Relaxed point defects in SiB3 (Imma)

Each is one defect in a periodic cell, named by the atoms that it adds and removes. Nearby atoms may have rearranged, and its site needn't be the most stable one. Unless it was free, the lattice is the bulk crystal's, which may come from another functional.

Fe in place of one Si atom (B96FeSi31, charge +1, atomic moments summing to 2.9 μB), relaxed in HSE06:
128
Lattice="8.3634 0 6.2053 -8.3634 0 6.2053 0 -12.5546 0" pbc="T T T"
Si 0.004 -8.214 0.014
B -0.001 -7.207 1.717
B 0 -5.411 1.683
B -0.005 -0.901 1.679
B -0.007 -11.718 1.804
B -1.481 -12.549 2.145
B 1.472 -12.549 2.141
B -1.466 -6.298 2.136
B 1.466 -6.3 2.137
Si -1.93 -3.145 2.698
Si 1.926 -3.145 2.698
B -0.943 -11.133 3.12
B 0.935 -11.131 3.116
B -0.928 -7.682 3.121
B 0.925 -7.681 3.122
B -0.927 -4.866 3.079
B 0.925 -4.865 3.081
Si -4.183 -4.334 3.115
Si 4.187 -4.336 3.116
Si -4.194 -1.948 3.118
Si 4.181 -1.949 3.118
B -0.937 -1.424 3.093
B 0.93 -1.423 3.091
Si -1.925 -9.404 3.506
Si 1.921 -9.405 3.506
B 1.46 -6.251 4.064
B -1.464 -6.249 4.062
B -1.474 -0.017 4.07
B 1.47 -0.018 4.067
B -0.001 -11.678 4.519
B -0.003 -7.138 4.521
B -0.002 -5.34 4.487
B -0.002 -0.916 4.481
B -4.2 -11.678 4.789
B 4.197 -11.68 4.79
B -4.173 -7.136 4.782
B 4.172 -7.14 4.783
B -4.182 -5.34 4.815
B 4.179 -5.343 4.814
B -4.188 -0.929 4.816
B 4.185 -0.93 4.817
B -5.641 -6.255 5.242
B 5.64 -6.258 5.241
B -2.714 -6.247 5.237
B 2.713 -6.249 5.239
B -2.733 -0.012 5.245
B 2.728 -0.012 5.242
B -5.651 -0.024 5.252
B 5.646 -0.027 5.255
Si -6.111 -9.371 5.843
Si -2.265 -9.415 5.804
Si 2.262 -9.415 5.802
Si 6.119 -9.386 5.845
B -5.13 -11.136 6.193
B -3.271 -11.133 6.19
B 3.266 -11.136 6.188
B 5.124 -11.137 6.195
Fe -8.326 -10.664 6.212
Si 0.003 -10.588 6.218
Si -0.006 -8.209 6.221
B -5.082 -7.683 6.182
B -3.244 -7.677 6.181
B 3.244 -7.682 6.183
B 5.086 -7.686 6.182
B -5.106 -4.867 6.221
B -3.254 -4.86 6.216
B 3.253 -4.863 6.216
B 5.105 -4.867 6.219
Si 0.001 -4.331 6.188
Si 0.001 -1.94 6.185
B -5.108 -1.414 6.224
B -3.264 -1.406 6.223
B 3.258 -1.408 6.221
B 5.102 -1.414 6.226
Si -6.098 -3.14 6.609
Si -2.265 -3.133 6.597
Si 2.263 -3.134 6.595
Si 6.094 -3.142 6.608
B -5.647 -12.538 7.163
B -2.731 -12.527 7.164
B 2.724 -12.526 7.163
B 5.639 -12.54 7.166
B -5.637 -6.298 7.166
B -2.711 -6.29 7.163
B 2.712 -6.291 7.164
B 5.639 -6.3 7.164
B -4.195 -11.616 7.597
B 4.187 -11.617 7.597
B -4.168 -7.203 7.587
B 4.171 -7.205 7.587
B -4.176 -5.405 7.619
B 4.177 -5.406 7.619
B -4.186 -0.866 7.626
B 4.177 -0.867 7.626
B -0.003 -11.615 7.916
B 0 -7.209 7.923
B 0 -5.409 7.889
B -0.002 -0.856 7.886
B -1.472 -12.533 8.335
B 1.465 -12.534 8.335
B -1.462 -6.295 8.344
B 1.462 -6.297 8.345
Si -1.928 -3.149 8.889
Si 1.925 -3.149 8.89
B -0.936 -11.14 9.326
B 0.931 -11.14 9.326
Si -4.171 -10.598 9.298
Si 4.173 -10.598 9.297
Si -4.181 -8.211 9.288
Si 4.175 -8.21 9.288
B -0.924 -7.684 9.33
B 0.922 -7.683 9.331
B -0.927 -4.865 9.287
B 0.926 -4.864 9.288
B -0.935 -1.43 9.272
B 0.93 -1.43 9.271
Si -1.905 -9.409 9.743
Si 1.905 -9.41 9.741
B -1.466 -6.253 10.27
B 1.464 -6.254 10.271
B -1.476 -0.047 10.264
B 1.471 -0.048 10.263
B -0.003 -11.805 10.624
B -0.002 -7.132 10.729
B -0.002 -5.339 10.689
B -0.002 -0.984 10.683
Si 0.004 -4.352 12.393
Si -0.008 -1.986 12.392

Fe in place of one Si atom (B96FeSi31, atomic moments summing to 2.2 μB), loosely relaxed in HSE06:
128
Lattice="8.3634 0 6.2053 -8.3634 0 6.2053 0 -12.5546 0" pbc="T T T"
Si -0.006 -8.218 0.022
B -0.001 -7.2 1.716
B 0 -5.407 1.686
B -0.001 -0.882 1.671
B 0 -11.68 1.759
B -1.473 -12.537 2.131
B 1.472 -12.539 2.13
B -1.467 -6.295 2.137
B 1.465 -6.296 2.139
Si -1.928 -3.14 2.696
Si 1.925 -3.141 2.696
B -0.933 -11.135 3.111
B 0.933 -11.134 3.109
B -0.926 -7.68 3.12
B 0.923 -7.679 3.122
B -0.929 -4.863 3.081
B 0.925 -4.862 3.083
Si -4.182 -4.334 3.116
Si 4.186 -4.335 3.116
Si -4.191 -1.95 3.114
Si 4.181 -1.95 3.115
B -0.932 -1.416 3.079
B 0.93 -1.415 3.077
Si -1.922 -9.406 3.496
Si 1.92 -9.407 3.497
B -1.464 -6.249 4.064
B 1.459 -6.249 4.065
B -1.466 -0.02 4.06
B 1.467 -0.021 4.058
B 0.001 -11.682 4.513
B -0.003 -7.136 4.522
B -0.003 -5.337 4.488
B 0 -0.924 4.475
B -4.178 -11.688 4.784
B 4.18 -11.687 4.784
B -4.176 -7.141 4.784
B 4.168 -7.139 4.783
B -4.182 -5.345 4.817
B 4.176 -5.344 4.816
B -4.18 -0.933 4.814
B 4.181 -0.932 4.814
B -5.642 -6.26 5.246
B -2.716 -6.251 5.239
B 5.636 -6.26 5.243
B 2.711 -6.249 5.241
B -5.639 -0.018 5.248
B -2.718 -0.024 5.239
B 2.718 -0.023 5.237
B 5.64 -0.018 5.251
Si -2.261 -9.417 5.795
Si 2.259 -9.415 5.794
Si -6.118 -9.409 5.884
Si 6.112 -9.406 5.883
B -5.095 -11.128 6.184
B -3.253 -11.145 6.183
B 3.252 -11.145 6.181
B 5.093 -11.126 6.186
Si 0.004 -10.596 6.214
Fe 8.353 -10.539 6.207
Si -0.006 -8.217 6.221
B -5.091 -7.7 6.181
B -3.249 -7.683 6.18
B 3.244 -7.683 6.182
B 5.085 -7.697 6.178
B -5.105 -4.87 6.223
B -3.253 -4.865 6.219
B 3.25 -4.865 6.22
B 5.102 -4.868 6.221
Si 0.002 -4.331 6.191
Si -0.002 -1.942 6.182
B -5.103 -1.412 6.221
B -3.252 -1.412 6.22
B 3.251 -1.412 6.218
B 5.101 -1.41 6.223
Si -6.095 -3.139 6.604
Si -2.261 -3.14 6.601
Si 2.259 -3.138 6.599
Si 6.093 -3.14 6.603
B -5.636 -12.531 7.157
B -2.718 -12.535 7.161
B 2.715 -12.534 7.159
B 5.633 -12.531 7.159
B -5.638 -6.302 7.166
B -2.713 -6.297 7.164
B 2.711 -6.295 7.166
B 5.636 -6.303 7.163
B -4.177 -11.62 7.59
B 4.173 -11.62 7.59
B -4.172 -7.211 7.587
B 4.17 -7.21 7.587
B -4.176 -5.411 7.621
B 4.175 -5.41 7.62
B -4.178 -0.868 7.621
B 4.174 -0.867 7.621
B -0.001 -11.617 7.918
B -0.001 -7.218 7.93
B 0 -5.415 7.891
B -0.001 -0.861 7.886
B -1.465 -12.535 8.339
B 1.463 -12.537 8.337
B -1.463 -6.302 8.348
B 1.461 -6.302 8.349
Si -1.925 -3.146 8.894
Si 1.923 -3.148 8.894
B -0.93 -11.141 9.329
B 0.93 -11.141 9.327
Si -4.167 -10.603 9.294
Si 4.173 -10.603 9.294
Si -4.179 -8.219 9.29
Si 4.168 -8.22 9.29
B -0.926 -7.69 9.34
B 0.923 -7.689 9.341
B -0.928 -4.868 9.287
B 0.925 -4.867 9.289
B -0.931 -1.424 9.279
B 0.93 -1.424 9.277
Si -1.907 -9.416 9.777
Si 1.905 -9.418 9.777
B -1.467 -6.254 10.273
B 1.462 -6.255 10.275
B -1.47 -0.036 10.269
B 1.472 -0.039 10.266
B 0.002 -11.77 10.659
B -0.003 -7.131 10.738
B -0.002 -5.339 10.692
B 0.001 -0.966 10.685
Si 0.004 -4.341 12.394
Si -0.004 -1.97 12.39

Fe in place of one Si atom (B96FeSi31, charge -1, atomic moments summing to 2.8 μB), loosely relaxed in HSE06:
128
Lattice="8.3634 0 6.2053 -8.3634 0 6.2053 0 -12.5546 0" pbc="T T T"
Si -0.003 -8.186 0.028
B -0.002 -11.71 1.661
B 0 -7.177 1.71
B 0 -5.396 1.692
B -0.003 -0.906 1.68
B -1.467 -6.286 2.14
B 1.466 -6.287 2.143
B -1.471 -0.004 2.121
B 1.467 -0.005 2.119
Si -1.932 -3.141 2.704
Si 1.929 -3.141 2.703
B -0.922 -11.147 3.065
B 0.919 -11.146 3.063
B -0.923 -7.677 3.113
B 0.92 -7.676 3.116
B -0.929 -4.858 3.088
B 0.927 -4.857 3.09
Si -4.183 -4.334 3.115
Si 4.188 -4.333 3.115
Si -4.196 -1.942 3.113
Si 4.185 -1.942 3.113
B -0.932 -1.424 3.085
B 0.929 -1.423 3.084
Si -1.916 -9.416 3.47
Si 1.914 -9.417 3.471
B -1.465 -0.019 4.044
B 1.463 -0.02 4.043
B -1.462 -6.248 4.062
B 1.458 -6.249 4.065
B 0 -11.678 4.487
B -0.003 -7.138 4.521
B -0.003 -5.336 4.491
B -0.001 -0.923 4.475
B -4.179 -11.688 4.786
B 4.179 -11.688 4.786
B -4.171 -7.135 4.78
B 4.166 -7.135 4.78
B -4.177 -5.34 4.817
B 4.172 -5.34 4.817
B -4.175 -0.931 4.814
B 4.174 -0.931 4.815
B -5.637 -6.255 5.244
B 5.634 -6.256 5.242
B -2.712 -6.247 5.238
B 2.708 -6.246 5.24
B -2.713 -0.02 5.232
B 2.711 -0.019 5.231
B -5.638 -0.021 5.251
B 5.637 -0.023 5.252
Si -2.259 -9.419 5.779
Si 2.257 -9.417 5.778
Si -6.13 -9.393 5.91
Si 6.128 -9.394 5.911
B -5.096 -11.124 6.187
B -3.252 -11.145 6.18
B 3.25 -11.146 6.179
B 5.094 -11.123 6.189
Si 0.003 -10.61 6.213
Si -0.005 -8.224 6.222
B -5.086 -7.7 6.175
B -3.244 -7.681 6.174
B 3.241 -7.682 6.176
B 5.083 -7.699 6.173
B -5.1 -4.868 6.225
B -3.248 -4.864 6.22
B 3.246 -4.864 6.221
B 5.098 -4.867 6.223
Si 0.003 -4.332 6.193
Si -0.005 -1.928 6.185
B -5.096 -1.414 6.22
B -3.241 -1.408 6.216
B 3.238 -1.409 6.215
B 5.093 -1.413 6.222
Si -6.091 -3.139 6.609
Si -2.256 -3.138 6.589
Si 2.255 -3.138 6.598
Si 6.088 -3.141 6.607
B -5.633 -12.536 7.156
B -2.71 -12.533 7.162
B 2.706 -12.532 7.16
B 5.629 -12.538 7.159
B -5.633 -6.3 7.167
B -2.708 -6.297 7.162
B 2.708 -6.297 7.164
B 5.633 -6.301 7.165
B -4.173 -11.622 7.589
B 4.168 -11.623 7.589
B -4.167 -7.212 7.585
B 4.167 -7.212 7.584
B -4.17 -5.411 7.621
B 4.171 -5.411 7.62
B -4.17 -0.868 7.617
B 4.164 -0.868 7.617
B -0.002 -11.615 7.939
B 0 -7.223 7.935
B 0.001 -5.418 7.891
B -0.002 -0.861 7.892
B -1.461 -6.304 8.35
B -1.463 -12.536 8.352
B 1.459 -12.537 8.351
B 1.46 -6.305 8.352
Si -1.923 -3.146 8.894
Si 1.919 -3.147 8.886
Si -4.155 -10.606 9.294
Si 4.161 -10.605 9.294
Si -4.175 -8.223 9.29
Si 4.164 -8.223 9.29
B -0.928 -4.866 9.283
B 0.926 -4.865 9.285
B -0.931 -1.429 9.279
B 0.928 -1.428 9.277
B -0.92 -11.158 9.369
B 0.918 -11.157 9.366
B -0.924 -7.69 9.351
B 0.922 -7.689 9.353
Si -1.899 -9.421 9.799
Si 1.896 -9.422 9.8
B -1.467 -6.246 10.273
B 1.464 -6.247 10.274
B -1.466 -0.052 10.28
B 1.464 -0.052 10.279
B -0.002 -7.113 10.75
B -0.002 -5.331 10.689
B 0 -0.979 10.684
B 0 -11.781 10.759
Fe 0 -10.478 12.399
Si 0.004 -4.34 12.396
Si -0.006 -1.969 12.39

Fe in place of one Si atom (B96FeSi31, charge +2, atomic moments summing to 2.4 μB), relaxed in HSE06:
128
Lattice="8.3634 0 6.2053 -8.3634 0 6.2053 0 -12.5546 0" pbc="T T T"
B -0.002 -7.193 1.723
B -0.001 -5.4 1.69
B -0.002 -0.9 1.675
B -0.003 -11.716 1.799
B -1.48 -12.548 2.14
B 1.476 -12.548 2.137
B -1.468 -6.291 2.144
B 1.464 -6.291 2.145
Si -1.931 -3.142 2.703
Si 1.927 -3.143 2.703
B -0.943 -11.131 3.116
B 0.94 -11.13 3.113
B -0.929 -7.683 3.12
B 0.926 -7.681 3.122
B -0.929 -4.861 3.09
B 0.924 -4.86 3.091
Si -4.186 -4.332 3.121
Si 4.188 -4.333 3.122
Si -4.193 -1.95 3.116
Si 4.181 -1.95 3.116
B -0.934 -1.423 3.09
B 0.931 -1.421 3.089
Si -1.922 -9.403 3.511
Si 1.919 -9.404 3.512
B -1.467 -6.254 4.067
B 1.461 -6.253 4.068
B -1.472 -0.018 4.066
B 1.471 -0.018 4.063
B 0 -11.677 4.516
B -0.003 -7.141 4.522
B -0.003 -5.343 4.494
B 0 -0.913 4.477
B -4.193 -11.685 4.786
B 4.194 -11.685 4.787
B -4.19 -7.147 4.796
B 4.183 -7.147 4.795
B -4.187 -5.343 4.82
B 4.182 -5.344 4.819
B -4.185 -0.934 4.813
B 4.185 -0.934 4.814
B -2.72 -6.257 5.242
B 2.716 -6.256 5.244
B 5.645 -6.251 5.248
B -5.649 -6.249 5.25
B -5.646 -0.027 5.249
B -2.727 -0.017 5.241
B 2.725 -0.016 5.238
B 5.644 -0.029 5.252
Si -6.042 -9.396 5.797
Si -2.261 -9.416 5.812
Si 2.259 -9.415 5.815
Si 6.041 -9.399 5.804
B -5.108 -11.147 6.191
B -3.258 -11.141 6.189
B 3.254 -11.143 6.188
B 5.107 -11.147 6.194
Si 0.004 -10.594 6.217
Si -0.006 -8.21 6.222
Si -8.36 -8.144 6.203
B -5.1 -7.668 6.208
B -3.248 -7.683 6.196
B 3.244 -7.684 6.197
B 5.095 -7.669 6.207
B -5.108 -4.863 6.226
B -3.26 -4.865 6.219
B 3.257 -4.865 6.218
B 5.105 -4.862 6.224
Si 0.001 -4.33 6.19
Si 0.003 -1.941 6.18
B -5.107 -1.416 6.222
B -3.263 -1.412 6.218
B 3.26 -1.413 6.217
B 5.104 -1.415 6.224
Si -6.099 -3.138 6.609
Si -2.263 -3.138 6.591
Si 2.262 -3.137 6.593
Si 6.096 -3.14 6.608
B -5.642 -12.538 7.162
B -2.725 -12.535 7.162
B 2.721 -12.534 7.162
B 5.639 -12.54 7.164
B -5.643 -6.287 7.178
B -2.714 -6.29 7.17
B 2.712 -6.289 7.17
B 5.641 -6.289 7.176
B -4.183 -11.623 7.595
B 4.179 -11.624 7.596
B -4.171 -7.198 7.602
B 4.168 -7.198 7.602
B -4.177 -5.402 7.627
B 4.176 -5.401 7.626
B -4.182 -0.87 7.624
B 4.176 -0.87 7.624
B -0.002 -11.624 7.912
B 0 -7.203 7.922
B -0.001 -5.404 7.89
B -0.001 -0.862 7.885
B -1.47 -12.542 8.333
B 1.467 -12.543 8.333
B -1.464 -6.291 8.345
B 1.462 -6.291 8.346
Si -1.932 -3.149 8.888
Si 1.929 -3.149 8.884
B -0.932 -11.149 9.321
B 0.93 -11.149 9.32
Si -4.172 -10.606 9.296
Si 4.179 -10.606 9.295
Si -4.188 -8.214 9.299
Si 4.176 -8.214 9.298
B -0.922 -7.675 9.328
B 0.92 -7.675 9.328
B -0.927 -4.858 9.287
B 0.924 -4.858 9.288
B -0.933 -1.436 9.27
B 0.931 -1.436 9.269
Si -1.888 -9.411 9.703
Si 1.888 -9.411 9.702
B -1.468 -6.244 10.271
B 1.464 -6.245 10.271
B -1.477 -0.052 10.263
B 1.476 -0.054 10.26
B -0.001 -11.817 10.616
B -0.001 -7.112 10.715
B -0.002 -5.327 10.689
B -0.001 -0.992 10.681
Fe 0.013 -10.651 12.399
Si 0.003 -4.344 12.397
Si -0.006 -1.985 12.392

Fe in place of one Si atom (B96FeSi31, charge -4, atomic moments summing to 2 μB), relaxed in HSE06:
128
Lattice="8.3634 0 6.2053 -8.3634 0 6.2053 0 -12.5546 0" pbc="T T T"
Fe 0.009 -10.414 0.019
Si -0.008 -8.178 0.03
B -0.01 -11.685 1.627
B 0.006 -7.17 1.711
B 0.013 -5.394 1.692
B -0.016 -0.891 1.683
B -1.477 -12.547 2.126
B -1.461 -6.285 2.145
B 1.477 -6.293 2.147
B 1.454 0.001 2.124
Si -1.935 -3.143 2.701
Si 1.932 -3.135 2.704
B 0.914 -11.158 3.061
B -0.921 -11.146 3.066
B -0.926 -7.668 3.115
B 0.921 -7.683 3.12
B 0.945 -4.862 3.088
B -0.914 -4.846 3.081
Si -4.133 -4.341 3.11
Si 4.132 -1.939 3.11
B -0.95 -1.415 3.082
B 0.912 -1.43 3.078
Si -1.911 -9.417 3.466
Si 1.907 -9.422 3.462
B -1.473 -0.018 4.041
B 1.455 -0.025 4.036
B 1.468 -6.25 4.06
B -1.458 -6.242 4.055
B -0.004 -11.684 4.488
B 0 -7.133 4.52
B 0.007 -5.331 4.489
B -0.011 -0.933 4.476
B -4.18 -11.694 4.785
B 4.172 -11.695 4.785
B -4.17 -7.136 4.778
B 4.173 -7.138 4.776
B -4.17 -5.338 4.817
B 4.184 -5.341 4.815
B -4.183 -0.937 4.817
B 4.163 -0.938 4.817
B -5.633 -6.255 5.25
B 5.645 -6.264 5.245
B -2.705 -6.25 5.241
B 2.718 -6.247 5.242
B -2.717 -0.027 5.238
B 2.698 -0.023 5.235
B -5.648 -0.021 5.253
B 5.631 -0.028 5.257
Si -2.26 -9.424 5.771
Si 2.257 -9.415 5.773
Si -6.147 -9.412 5.902
Si 6.155 -9.429 5.907
B -3.25 -11.155 6.177
B -5.099 -11.121 6.182
B 3.243 -11.142 6.172
B 5.093 -11.134 6.184
Si 0.027 -10.618 6.213
Si -0.031 -8.222 6.218
B -5.093 -7.707 6.168
B -3.243 -7.692 6.167
B 3.247 -7.682 6.17
B 5.097 -7.722 6.165
B -5.087 -4.86 6.23
B -3.232 -4.873 6.222
B 3.261 -4.859 6.224
B 5.116 -4.877 6.223
Si -8.305 -4.336 6.192
Si 0.045 -4.335 6.195
Si -0.052 -1.923 6.191
Si 8.305 -1.948 6.19
B -5.111 -1.408 6.223
B -3.254 -1.419 6.222
B 3.22 -1.405 6.218
B 5.077 -1.424 6.228
Si -6.097 -3.143 6.607
Si -2.25 -3.138 6.598
Si 2.247 -3.143 6.596
Si 6.093 -3.139 6.608
B -5.644 -12.531 7.155
B -2.714 -12.533 7.159
B 2.691 -12.527 7.156
B 5.623 -12.538 7.155
B -5.629 -6.307 7.157
B -2.699 -6.309 7.155
B 2.718 -6.303 7.158
B 5.645 -6.313 7.155
B -4.177 -11.623 7.587
B 4.161 -11.623 7.585
B -4.166 -7.219 7.579
B 4.178 -7.219 7.579
B -4.161 -5.418 7.619
B 4.184 -5.418 7.618
B -4.18 -0.867 7.616
B 4.151 -0.868 7.616
B -0.009 -11.612 7.946
B 0.006 -7.225 7.935
B 0.013 -5.421 7.889
B -0.015 -0.859 7.897
B -1.473 -12.525 8.362
B 1.451 -12.532 8.361
B -1.455 -6.308 8.353
B 1.472 -6.314 8.354
Si -1.925 -3.145 8.894
Si 1.921 -3.139 8.894
Si -4.12 -10.612 9.295
Si 4.184 -10.61 9.293
Si -4.204 -8.227 9.287
Si 4.138 -8.225 9.29
B -0.912 -4.856 9.275
B 0.944 -4.871 9.279
Si -4.125 -4.341 9.314
Si 4.119 -1.939 9.315
B -0.947 -1.414 9.286
B 0.912 -1.429 9.28
B 0.916 -11.163 9.376
B -0.921 -11.149 9.38
B -0.926 -7.684 9.352
B 0.928 -7.696 9.354
Si -1.896 -9.42 9.805
Si 1.896 -9.429 9.8
B -1.46 -6.242 10.265
B 1.472 -6.248 10.268
B -1.47 -0.037 10.283
B 1.453 -0.043 10.281
B 0.003 -7.105 10.75
B 0.009 -5.324 10.686
B -0.011 -0.961 10.69
B -0.006 -11.743 10.811
